Relaxed structures: InP/ZnSe on ZnSe0.75Te0.25(110)

Each layer is strained to the substrate's lattice, and an alloy is one quasirandom cell.

Bulk InP, strained in its (110) plane (InP), relaxed in r2SCAN+rVV10:
{"group": "Imm2", "cell": {"a": 4.071, "b": 4.229, "c": 5.757}, "sites": [["In", "2b", 0, 0.5, 0.0036], ["P", "2a", 0, 0, 0.2464]]}

Bulk ZnSe, strained in its (110) plane (ZnSe), relaxed in r2SCAN+rVV10:
{"group": "Imm2", "cell": {"a": 3.937, "b": 4.071, "c": 5.757}, "sites": [["Se", "2a", 0, 0, 0.497], ["Zn", "2b", 0, 0.5, 0.253]]}

A superlattice of the two layers (8 In, 8 P, 8 Se and 8 Zn atoms), relaxed in r2SCAN:
32
Lattice="4.0708 0 0 0 5.757 0 0 0 32.6631" pbc="T T T"
P 2.035 4.246 0.998
In 0 5.702 1.138
P 0 1.427 3.182
In 2.035 2.913 3.153
In 0 0.027 5.295
P 2.035 4.301 5.279
P 0 1.428 7.406
In 2.035 2.908 7.397
In 0 0.029 9.521
P 2.035 4.306 9.511
P 0 1.423 11.638
In 2.035 2.905 11.622
P 2.035 4.306 13.735
In 0 0.035 13.765
In 2.035 2.823 15.779
P 0 1.367 15.918
Zn 0 0.046 17.833
Se 2.035 4.375 17.944
Se 0 1.453 19.861
Zn 2.035 2.853 19.881
Se 2.035 4.332 21.841
Zn 0 5.737 21.83
Se 0 1.45 23.803
Zn 2.035 2.857 23.808
Se 2.035 4.329 25.778
Zn 0 5.736 25.772
Se 0 1.453 27.739
Zn 2.035 2.859 27.751
Se 2.035 4.332 29.718
Zn 0 5.732 29.699
Se 0 1.497 31.636
Zn 2.035 2.925 31.746
